Relaxed structures from a DFT study of SiMe3(NMe2) adsorbed on β-Si3N4(0001) with 6.0 F and 6.0 NH per nm²

They can include metastable forms and reference structures, such as a clean host or a free molecule. Learned potentials proposed many of the starting structures, and made any amorphous part.

A slab (C5F9H42N61Si46), relaxed in r2SCAN+rVV10 with the first 60 atoms held:
163
Lattice="13.1581 0 0 -6.5791 11.3953 0 0 0 29" pbc="T T F"
H 10.907 0.976 5
H 6.859 1.361 5
H 1.971 1.461 5
H 4.328 4.775 5
H 0.28 5.159 5
H 8.55 5.26 5
H -2.251 8.573 5
H 6.859 8.957 5
H 1.971 9.058 5
H 4.546 1.866 5.36
H -0.657 2.727 5.36
H 9.268 3.005 5.359
H -2.033 5.664 5.36
H 5.922 6.525 5.36
H 2.689 6.803 5.359
H 4.546 9.463 5.36
H -0.657 10.323 5.36
H -3.89 10.602 5.359
N 8.772 0 6.197
Si 10.487 0.212 6.197
Si 7.731 1.379 6.197
Si 1.52 2.207 6.197
N -0.203 2.392 6.197
N 4.609 2.426 6.197
N 8.752 2.779 6.197
N 2.193 3.798 6.197
Si 3.908 4.011 6.197
Si 1.152 5.177 6.197
Si 8.099 6.006 6.197
N -1.97 6.225 6.197
N 6.376 6.191 6.197
N 2.173 6.577 6.197
N -4.386 7.597 6.197
Si -2.672 7.809 6.197
Si 7.731 8.975 6.197
Si 1.52 9.804 6.197
N -0.203 9.989 6.197
N 4.609 10.023 6.197
N -4.406 10.375 6.197
N 4.386 0 7.649
N 10.985 1.02 7.649
N 1.97 1.372 7.649
N 6.782 1.406 7.649
Si 5.059 1.591 7.649
Si -1.152 2.42 7.649
Si 9.251 3.586 7.649
N -2.193 3.799 7.649
N 4.406 4.818 7.649
N 0.203 5.205 7.649
N 8.549 5.171 7.649
Si -1.52 5.389 7.649
Si 5.427 6.218 7.649
Si 2.672 7.384 7.649
N 4.386 7.597 7.649
N -2.173 8.617 7.649
N 1.97 8.969 7.649
N 6.782 9.003 7.649
Si 5.059 9.188 7.649
Si -1.152 10.017 7.649
Si -3.908 11.183 7.649
N 8.771 0 9.104
Si 10.488 0.201 9.092
Si 7.737 1.385 9.091
Si 1.511 2.211 9.092
N -0.217 2.386 9.103
N 4.622 2.414 9.109
N 8.754 2.793 9.103
N 2.194 3.798 9.103
Si 3.911 3.999 9.091
Si 1.161 5.184 9.091
Si 8.089 6.01 9.092
N -1.958 6.214 9.103
N 6.361 6.186 9.103
N 2.176 6.593 9.104
N -4.385 7.597 9.104
Si -2.669 7.8 9.092
Si 7.739 8.983 9.093
Si 1.509 9.808 9.093
N -0.219 9.984 9.105
N 4.621 10.012 9.105
N -4.403 10.392 9.106
N 10.951 1.026 10.536
N 1.997 1.401 10.537
N 6.792 1.372 10.535
N 4.369 4.828 10.532
N 0.214 5.169 10.535
N 8.573 5.196 10.535
N -2.207 8.624 10.538
N 1.995 8.996 10.537
N 6.793 8.964 10.536
Si 5.075 1.592 10.585
Si -1.163 2.405 10.567
Si 9.244 3.602 10.567
Si -1.502 5.383 10.565
Si 5.417 6.205 10.569
Si 2.664 7.401 10.57
Si 5.077 9.185 10.571
Si -1.163 10.005 10.573
Si -3.915 11.199 10.575
N 4.385 0.001 10.678
N 10.965 3.796 10.665
N 4.385 7.596 10.674
N -0.143 2.36 11.941
N 8.692 2.744 11.942
N 6.44 6.153 11.943
N -1.972 6.286 11.939
N 2.103 6.546 11.945
N -0.14 9.952 11.948
N 4.615 10.096 11.946
N -4.477 10.342 11.946
Si 10.467 0.229 11.981
Si 7.732 1.351 11.973
Si 1.544 2.223 11.978
N 4.617 2.505 11.963
Si 3.887 4.03 11.977
Si 1.147 5.15 11.98
Si 8.127 6.016 11.981
Si -2.689 7.817 11.979
Si 7.728 8.946 11.981
Si 1.546 9.815 11.982
N 8.775 -0.001 12.134
N 2.194 3.802 12.134
N -4.383 7.596 12.135
H -0.61 2.595 12.808
H 9.133 3.026 12.808
H -1.934 5.768 12.808
H 5.976 6.408 12.806
H 2.549 6.826 12.81
H 4.642 9.572 12.812
H -0.607 10.189 12.815
H -4.062 10.638 12.823
H 4.67 2.021 12.859
F 6.772 1.333 13.242
F 4.34 4.908 13.233
F 10.927 1.071 13.256
F 2.02 1.401 13.256
F 0.19 5.126 13.256
F 8.62 5.195 13.257
F -2.204 8.629 13.259
F 6.769 8.919 13.255
F 2.045 8.998 13.258
H -2.673 10.889 14.216
H 5.825 3.844 15.006
H 3.366 3.724 15.09
H 0.285 11.29 15.129
C -3.021 10.898 15.252
H -4.043 11.281 15.266
N 4.7 2.163 15.571
H 6.779 2.467 15.557
H -3.038 9.863 15.602
H 2.598 2.248 15.672
C 5.861 3.026 15.733
C 3.462 2.9 15.803
C -0.124 11.236 16.139
Si 4.733 0.554 16.252
H -0.153 10.183 16.434
H 5.916 3.479 16.737
H 7.155 0.345 16.808
H 3.416 3.333 16.815
C 4.194 0.555 18.047
H 3.168 0.912 18.162
H -2.339 10.943 18.47
H 4.838 1.196 18.655

A slab (C5F9H42N61Si46), relaxed in r2SCAN+rVV10 with the first 60 atoms held:
163
Lattice="13.1581 0 0 -6.5791 11.3953 0 0 0 29" pbc="T T F"
H 10.907 0.976 5
H 6.859 1.361 5
H 1.971 1.461 5
H 4.328 4.775 5
H 0.28 5.159 5
H 8.55 5.26 5
H -2.251 8.573 5
H 6.859 8.957 5
H 1.971 9.058 5
H 4.546 1.866 5.36
H -0.657 2.727 5.36
H 9.268 3.005 5.359
H -2.033 5.664 5.36
H 5.922 6.525 5.36
H 2.689 6.803 5.359
H 4.546 9.463 5.36
H -0.657 10.323 5.36
H -3.89 10.602 5.359
N 8.772 0 6.197
Si 10.487 0.212 6.197
Si 7.731 1.379 6.197
Si 1.52 2.207 6.197
N -0.203 2.392 6.197
N 4.609 2.426 6.197
N 8.752 2.779 6.197
N 2.193 3.798 6.197
Si 3.908 4.011 6.197
Si 1.152 5.177 6.197
Si 8.099 6.006 6.197
N -1.97 6.225 6.197
N 6.376 6.191 6.197
N 2.173 6.577 6.197
N -4.386 7.597 6.197
Si -2.672 7.809 6.197
Si 7.731 8.975 6.197
Si 1.52 9.804 6.197
N -0.203 9.989 6.197
N 4.609 10.023 6.197
N -4.406 10.375 6.197
N 4.386 0 7.649
N 10.985 1.02 7.649
N 1.97 1.372 7.649
N 6.782 1.406 7.649
Si 5.059 1.591 7.649
Si -1.152 2.42 7.649
Si 9.251 3.586 7.649
N -2.193 3.799 7.649
N 4.406 4.818 7.649
N 0.203 5.205 7.649
N 8.549 5.171 7.649
Si -1.52 5.389 7.649
Si 5.427 6.218 7.649
Si 2.672 7.384 7.649
N 4.386 7.597 7.649
N -2.173 8.617 7.649
N 1.97 8.969 7.649
N 6.782 9.003 7.649
Si 5.059 9.188 7.649
Si -1.152 10.017 7.649
Si -3.908 11.183 7.649
N 8.771 0.001 9.104
Si 10.488 0.202 9.092
Si 7.737 1.386 9.092
Si 1.511 2.211 9.091
N -0.218 2.386 9.103
N 4.622 2.415 9.108
N 8.755 2.793 9.103
N 2.193 3.798 9.103
Si 3.91 3.999 9.091
Si 1.161 5.184 9.092
Si 8.089 6.01 9.092
N -1.958 6.215 9.103
N 6.361 6.186 9.103
N 2.176 6.593 9.104
N -4.385 7.598 9.104
Si -2.669 7.8 9.092
Si 7.739 8.983 9.092
Si 1.509 9.808 9.093
N -0.219 9.985 9.106
N 4.621 10.013 9.104
N -4.402 10.392 9.105
N 10.952 1.027 10.536
N 1.995 1.399 10.534
N 6.793 1.375 10.538
N 4.369 4.828 10.531
N 0.214 5.17 10.535
N 8.574 5.196 10.534
N -2.207 8.625 10.537
N 1.993 8.997 10.538
N 6.793 8.969 10.536
Si 5.076 1.593 10.582
Si -1.161 2.405 10.568
Si 9.247 3.603 10.566
Si -1.501 5.385 10.566
Si 5.415 6.205 10.569
Si 2.663 7.402 10.571
Si 5.076 9.186 10.571
Si -1.162 10.005 10.575
Si -3.913 11.2 10.572
N 4.386 0.002 10.678
N -2.191 3.797 10.666
N 4.385 7.597 10.674
N -0.14 2.356 11.943
N 8.697 2.745 11.941
N 6.439 6.153 11.941
N -1.97 6.29 11.941
N 2.102 6.547 11.945
N 4.614 10.097 11.946
N -4.47 10.339 11.946
Si 10.466 0.23 11.981
Si 7.734 1.355 11.977
Si 1.547 2.222 11.977
N 4.614 2.508 11.957
Si 3.884 4.033 11.979
Si 1.146 5.151 11.981
Si 8.125 6.015 11.979
Si -2.692 7.82 11.978
Si 7.728 8.945 11.98
Si 1.543 9.816 11.983
N -0.143 9.954 11.951
N 8.774 0.001 12.133
N 2.193 3.802 12.135
N -4.385 7.595 12.132
H 4.611 2.007 12.841
H -0.606 2.599 12.808
H 9.137 3.029 12.807
H -1.937 5.771 12.809
H 5.975 6.405 12.805
H 2.549 6.826 12.81
H 4.634 9.571 12.811
H -0.608 10.206 12.817
H -4.024 10.617 12.812
F 2.04 1.393 13.244
F 4.338 4.922 13.224
F 10.927 1.071 13.255
F 6.786 1.349 13.256
F 0.188 5.126 13.257
F 8.618 5.195 13.256
F -2.226 8.642 13.259
F 6.77 8.921 13.255
F 2.047 8.999 13.257
H -2.22 11.321 14.049
H 5.683 3.928 15.017
H -0.761 11.303 15.045
C -1.846 11.178 15.067
H 3.336 4.514 15.367
H -2.057 10.147 15.359
H 1.554 0.821 15.494
H 6.246 2.33 15.502
N 4.163 2.605 15.639
C 5.526 3.116 15.734
H 2.176 3.27 15.832
C 3.192 3.631 15.994
Si 3.928 0.987 16.251
C 2.104 0.632 16.416
H 5.758 3.505 16.738
H -4.616 10.975 16.68
H 3.279 3.957 17.044
H 1.651 1.227 17.212
C 4.733 0.77 17.931
H 5.812 0.936 17.889
H -2.008 11.155 18.314
H 4.319 1.469 18.662

A slab (C5F9H42N61Si46), relaxed in r2SCAN+rVV10 with the first 60 atoms held:
163
Lattice="13.1581 0 0 -6.5791 11.3953 0 0 0 29" pbc="T T F"
H 10.907 0.976 5
H 6.859 1.361 5
H 1.971 1.461 5
H 4.328 4.775 5
H 0.28 5.159 5
H 8.55 5.26 5
H -2.251 8.573 5
H 6.859 8.957 5
H 1.971 9.058 5
H 4.546 1.866 5.36
H -0.657 2.727 5.36
H 9.268 3.005 5.359
H -2.033 5.664 5.36
H 5.922 6.525 5.36
H 2.689 6.803 5.359
H 4.546 9.463 5.36
H -0.657 10.323 5.36
H -3.89 10.602 5.359
N 8.772 0 6.197
Si 10.487 0.212 6.197
Si 7.731 1.379 6.197
Si 1.52 2.207 6.197
N -0.203 2.392 6.197
N 4.609 2.426 6.197
N 8.752 2.779 6.197
N 2.193 3.798 6.197
Si 3.908 4.011 6.197
Si 1.152 5.177 6.197
Si 8.099 6.006 6.197
N -1.97 6.225 6.197
N 6.376 6.191 6.197
N 2.173 6.577 6.197
N -4.386 7.597 6.197
Si -2.672 7.809 6.197
Si 7.731 8.975 6.197
Si 1.52 9.804 6.197
N -0.203 9.989 6.197
N 4.609 10.023 6.197
N -4.406 10.375 6.197
N 4.386 0 7.649
N 10.985 1.02 7.649
N 1.97 1.372 7.649
N 6.782 1.406 7.649
Si 5.059 1.591 7.649
Si -1.152 2.42 7.649
Si 9.251 3.586 7.649
N -2.193 3.799 7.649
N 4.406 4.818 7.649
N 0.203 5.205 7.649
N 8.549 5.171 7.649
Si -1.52 5.389 7.649
Si 5.427 6.218 7.649
Si 2.672 7.384 7.649
N 4.386 7.597 7.649
N -2.173 8.617 7.649
N 1.97 8.969 7.649
N 6.782 9.003 7.649
Si 5.059 9.188 7.649
Si -1.152 10.017 7.649
Si -3.908 11.183 7.649
N 8.771 0 9.104
Si 10.488 0.201 9.092
Si 7.737 1.385 9.091
Si 1.511 2.211 9.092
N -0.217 2.385 9.103
N 4.621 2.414 9.11
N 8.754 2.793 9.103
N 2.193 3.798 9.102
Si 3.91 3.999 9.091
Si 1.161 5.184 9.091
Si 8.089 6.01 9.092
N -1.958 6.214 9.103
N 6.361 6.186 9.103
N 2.176 6.593 9.104
N -4.385 7.597 9.104
Si -2.669 7.8 9.092
Si 7.739 8.983 9.093
Si 1.509 9.808 9.092
N -0.219 9.984 9.105
N 4.621 10.012 9.105
N -4.403 10.392 9.106
N 10.951 1.026 10.536
N 1.996 1.401 10.537
N 6.793 1.372 10.535
N 4.369 4.829 10.531
N 0.214 5.169 10.534
N 8.573 5.196 10.535
N -2.207 8.624 10.538
N 1.995 8.997 10.537
N 6.793 8.965 10.536
Si 5.075 1.592 10.585
Si -1.163 2.405 10.567
Si 9.244 3.602 10.567
Si -1.503 5.382 10.565
Si 5.417 6.205 10.569
Si 2.664 7.401 10.57
Si 5.078 9.185 10.571
Si -1.163 10.004 10.573
Si -3.915 11.199 10.575
N 4.386 0.001 10.678
N 10.964 3.796 10.664
N 4.386 7.597 10.674
N -0.143 2.36 11.941
N 8.692 2.744 11.942
N 6.44 6.153 11.943
N -1.972 6.285 11.939
N 2.102 6.547 11.945
N -0.14 9.952 11.948
N 4.615 10.096 11.947
N -4.474 10.342 11.947
Si 10.467 0.229 11.981
Si 7.732 1.351 11.973
Si 1.544 2.223 11.979
N 4.618 2.506 11.963
Si 3.887 4.031 11.976
Si 1.147 5.151 11.979
Si 8.126 6.016 11.981
Si -2.689 7.817 11.978
Si 7.729 8.947 11.981
Si 1.546 9.815 11.982
N 8.775 -0.001 12.135
N 2.194 3.802 12.133
N -4.383 7.596 12.135
H -0.61 2.595 12.807
H 9.133 3.027 12.808
H -1.934 5.768 12.808
H 5.976 6.41 12.805
H 2.548 6.827 12.81
H 4.641 9.573 12.812
H -0.607 10.188 12.815
H -4.048 10.63 12.822
H 4.679 2.027 12.86
F 6.771 1.334 13.242
F 4.339 4.911 13.231
F 10.927 1.071 13.256
F 2.018 1.403 13.258
F 0.19 5.126 13.256
F 8.619 5.195 13.257
F -2.204 8.627 13.259
F 6.769 8.919 13.255
F 2.045 8.998 13.258
H -2.588 10.955 14.173
H 5.827 3.913 15.008
H 3.374 3.764 15.1
C -2.94 10.934 15.209
H -3.971 11.291 15.224
H 0.362 11.367 15.167
H 6.801 2.543 15.542
H -2.933 9.893 15.539
N 4.726 2.215 15.57
H 2.622 2.276 15.67
C 5.878 3.091 15.729
C 3.48 2.937 15.807
Si 4.775 0.603 16.24
C -0.067 11.317 16.169
H -0.083 10.267 16.475
H 5.936 3.537 16.736
H 7.187 0.447 16.848
H 3.427 3.361 16.823
C 4.192 0.58 18.022
H 3.158 0.919 18.115
H -2.334 10.966 18.437
H 4.81 1.227 18.65
